Relaxed surfaces of Ba2SrAs2 (P21/c)

Miller indices refer to the conventional cell with roughly a = 11.6 Å, b = 8.3 Å, c = 8.7 Å, beta = 93.0°. A slab's termination, or an adsorbate's site, needn't be the most stable one. Unless it was free, the lattice is the bulk crystal's, which may come from another functional.

A (100) slab (8 As, 8 Ba and 4 Sr atoms), relaxed in r2SCAN:
20
Lattice="8.2513 0 0 0 8.6586 0 0 0 24.9814" pbc="T T F"
Ba 1.187 3.044 7.968
Ba 2.939 7.373 7.968
As 4.037 1.732 8.495
As 0.088 6.061 8.495
Ba 5.805 4.19 9.72
Ba 6.572 8.519 9.72
As 0.115 2.324 10.909
As 4.011 6.653 10.909
Sr 2.894 0.988 11.309
Sr 1.231 5.317 11.309
Sr 7.02 2.722 13.672
Sr 5.357 7.051 13.672
As 4.24 1.386 14.072
As 8.137 5.715 14.072
Ba 2.446 3.849 15.261
Ba 1.679 8.178 15.261
As 8.163 1.977 16.486
As 4.214 6.307 16.486
Ba 5.312 0.666 17.013
Ba 7.065 4.995 17.013

A (100) slab (8 As, 8 Ba and 4 Sr atoms), relaxed in r2SCAN:
20
Lattice="8.2513 0 0 0 8.6586 0 0 0 24.975" pbc="T T F"
Sr 6.891 2.939 7.985
Sr 5.485 7.268 7.985
As 4.298 1.442 8.258
As 8.079 5.772 8.258
Ba 2.432 3.939 9.202
Ba 1.694 8.268 9.202
As 0.036 2.042 10.612
As 4.09 6.372 10.612
Ba 5.34 0.781 11.318
Ba 7.037 5.11 11.318
Ba 1.214 2.309 13.657
Ba 2.911 6.638 13.657
As 4.162 1.047 14.363
As 8.215 5.377 14.363
Ba 5.819 3.48 15.773
Ba 6.558 7.809 15.773
As 0.173 1.647 16.717
As 3.953 5.977 16.717
Sr 2.766 0.151 16.991
Sr 1.36 4.48 16.991

A (011) slab (16 As, 16 Ba and 8 Sr atoms), relaxed in r2SCAN:
40
Lattice="11.6241 0 0 0.4617 11.9516 0 0 0 25.3437" pbc="T T F"
Ba 2.998 0.894 8.01
Ba 8.479 6.974 7.999
Ba 1.335 8.603 7.985
Sr 6.901 2.783 8.131
As 4.289 9.798 8.368
As 10.05 9.737 8.505
As 4.175 3.938 8.562
As 9.62 4.068 8.597
Ba 10.111 0.82 9.559
Ba 1.048 4.365 9.628
Sr 4.547 6.848 9.587
Sr 7.1 10.29 9.56
As 7.003 1.155 10.743
As 1.461 1.222 10.805
As 1.722 7.278 10.938
As 7.222 7.426 11.014
Sr 4.295 2.501 11.406
Ba 8.128 4.315 11.527
Ba 10.364 8.474 11.508
Ba 3.224 10.232 11.486
Ba 0.799 2.361 13.836
Ba 3.034 6.52 13.817
Ba 7.938 0.602 13.857
Sr 6.868 8.334 13.938
As 3.941 3.409 14.329
As 9.44 3.557 14.406
As 9.702 9.612 14.539
As 4.159 9.679 14.601
Ba 10.115 6.47 15.715
Sr 4.063 0.545 15.784
Sr 6.615 3.987 15.757
Ba 1.052 10.015 15.785
As 1.542 6.767 16.747
As 1.112 1.098 16.838
As 6.987 6.897 16.781
As 6.873 1.037 16.976
Sr 4.262 8.052 17.212
Ba 2.683 3.86 17.345
Ba 8.164 9.94 17.333
Ba 9.827 2.231 17.359

A (010) slab (16 As, 16 Ba and 8 Sr atoms), relaxed in r2SCAN:
40
Lattice="8.6586 0 0 -0.6198 11.6075 0 0 0 31.5247" pbc="T T F"
Ba 7.667 4.325 8.488
Sr 3.061 6.956 8.456
Ba 5.318 10.366 8.833
As 5.929 6.998 9.444
As 5.965 1.849 9.64
As 2.343 9.678 9.659
As 1.867 4.567 9.78
Ba 2.725 1.246 10.37
Sr 4.87 4.436 11.022
Ba -0.161 8.177 11.161
Ba 4.056 8.253 12.124
Ba 7.254 1.211 12.516
Sr 0.891 4.543 12.627
As 1.803 1.739 13.591
As 6.564 4.275 13.616
As 6.495 9.769 13.592
As 1.529 7.261 13.899
Sr 7.177 6.993 14.902
Ba 0.885 10.351 14.859
Ba 4.141 3.082 15.392
Ba 8.47 3.082 16.132
Sr 2.847 6.993 16.623
Ba 5.214 10.351 16.666
As 5.858 7.261 17.625
As 6.133 1.739 17.934
As 2.234 4.275 17.909
As 2.166 9.769 17.933
Sr 5.221 4.543 18.897
Ba 2.925 1.211 19.009
Ba -0.273 8.253 19.4
Ba 4.169 8.177 20.364
Sr 0.541 4.436 20.503
Ba 7.054 1.246 21.155
As 6.197 4.567 21.744
As 1.636 1.849 21.885
As 6.672 9.678 21.865
As 1.6 6.998 22.081
Ba 0.989 10.366 22.691
Ba 3.338 4.325 23.037
Sr 7.391 6.956 23.069

A (001) slab (16 As, 16 Ba and 8 Sr atoms), relaxed in r2SCAN:
40
Lattice="8.2513 0 0 0 11.6241 0 0 0 33.0533" pbc="T T F"
Ba 6.098 7.433 8.37
Ba 5.294 1.359 9.229
Sr 2.575 7.102 9.279
As 4.189 9.769 9.514
As 4.415 4.761 9.588
As 8.08 1.811 10.567
As 8.241 7.466 10.586
Ba 1.176 10.575 10.881
Sr 7.021 4.661 11.133
Ba 2.362 3.468 11.996
Ba 5.678 8.767 12.282
Ba 7.064 1.496 13.616
Sr 1.118 7.339 13.56
As 8.067 4.629 14.068
As 8.154 10.143 14.082
As 3.972 2.143 14.554
As 3.891 7.74 14.8
Sr 5.248 4.999 15.208
Ba 2.812 10.819 15.363
Ba 1.71 3.706 16.483
Ba 6.542 8.841 16.57
Ba 5.439 1.728 17.69
Sr 3.003 7.548 17.845
As 4.36 4.808 18.254
As 4.28 10.404 18.499
As 0.097 2.405 18.972
As 0.184 7.919 18.985
Ba 1.187 11.052 19.438
Sr 7.134 5.209 19.493
Ba 2.573 3.78 20.771
Ba 5.889 9.08 21.058
Sr 1.23 7.887 21.92
Ba 7.076 1.972 22.172
As 0.011 5.082 22.467
As 0.171 10.737 22.487
As 4.062 2.778 23.539
As 3.836 7.786 23.465
Sr 5.676 5.446 23.774
Ba 2.958 11.188 23.824
Ba 2.153 5.115 24.683
